Relaxed surfaces of Ni2Ta3MoB4 (Cm)

Miller indices refer to the conventional cell with roughly a = 7.9 Å, b = 4.6 Å, c = 6.5 Å, beta = 114.2°. A slab's termination, or an adsorbate's site, needn't be the most stable one. Unless it was free, the lattice is the bulk crystal's, which may come from another functional.

A (001) slab (16 B, 4 Mo, 8 Ni and 12 Ta atoms), relaxed in RPBE with the first 28 atoms held:
40
Lattice="4.6214 0 0 -0.1176 8.0713 0 0 0 26.8368" pbc="T T F"
B 4.358 4.282 6.428
B 3.544 5.75 6.432
Ta 2.169 4.067 7.119
Ta 4.456 8.003 7.183
Ni 4.494 2.621 7.603
Ni 2.225 6.744 7.662
Ta 2.288 1.349 8.387
Ta -0.037 5.398 8.438
B 0.06 1.114 9.195
B 3.254 3.546 9.195
B 2.312 5.149 9.195
B 0.884 7.581 9.195
Mo 1.063 3.338 10.087
Mo 3.315 7.373 10.087
Ni 3.399 1.996 10.683
Ni 1.03 6.032 10.683
Ta 1.135 0.666 11.281
Ta 3.387 4.702 11.281
B 3.53 0.426 12.168
B 2.092 2.875 12.168
B 1.16 4.461 12.168
B 4.344 6.911 12.168
Ta 4.504 2.645 13.056
Ta 2.135 6.68 13.056
Ni 2.231 1.31 13.675
Ni 4.483 5.346 13.675
Ta 2.221 4.017 14.301
Ta 4.473 8.053 14.301
B 0.941 2.166 15.188
B -0.031 3.792 15.176
B 3.182 6.216 15.17
B 2.254 7.823 15.192
Mo 3.346 1.97 15.993
Mo 0.937 5.972 15.952
Ni 3.304 4.651 16.72
Ni 1.151 0.676 16.767
Ta 1.091 3.376 17.14
Ta 3.38 7.341 17.196
B 1.987 5.635 17.902
B 1.177 7.096 17.897
